Relaxed structures: Fm-3m NdTe(100) on Im-3m W(100)

1 cell of NdTe(100) on 2 of W(100), with [01-1] along [01-1]; the film is strained by −0.3% and −0.3% in the plane and +0.3% along its normal. The learned potential PET-MAD placed the film on the substrate, for up to three pairs of terminations. DFT then relaxed up to 6 Å on each side of the interface, with the rest of the substrate held and the rest of the film rigid, and the same atoms of each slab alone.

The interface (4 Nd, 4 Te and 16 W atoms), relaxed in r2SCAN+rVV10:
24
Lattice="3.1589 3.1589 0 -3.1589 3.1589 0 0 0 36" pbc="T T F"
W -1.573 1.579 6.515
W -1.573 4.738 6.515
W -3.156 3.159 7.91
W 0.002 3.159 7.91
W -1.579 1.579 9.56
W 1.58 1.579 9.56
W 0 0 11.104
W 0 3.159 11.104
W -1.58 1.58 12.716
W 1.579 1.58 12.716
W -0.001 0 14.259
W -0.001 3.159 14.259
W -1.58 1.58 15.862
W 1.579 1.58 15.898
W -0.001 0.001 17.378
W -0.001 3.16 17.378
Te -1.581 1.581 19.212
Nd 1.578 1.581 19.657
Nd 1.572 4.744 22.618
Te 1.571 1.585 22.8
Te 1.57 4.746 25.756
Nd 1.57 1.588 25.948
Nd -1.592 1.597 28.852
Te 1.568 1.595 29.317

The strained slab of Fm-3m NdTe(100) alone (4 Nd and 4 Te atoms), relaxed in r2SCAN+rVV10:
8
Lattice="3.1589 3.1589 0 -3.1589 3.1589 0 0 0 24" pbc="T T F"
Te 1.564 4.753 7.011
Nd 1.563 1.595 7.585
Nd 1.565 4.75 10.27
Te 1.565 1.592 10.605
Te 1.564 4.75 13.536
Nd 1.564 1.592 13.728
Nd -1.598 1.601 16.632
Te 1.562 1.6 17.097
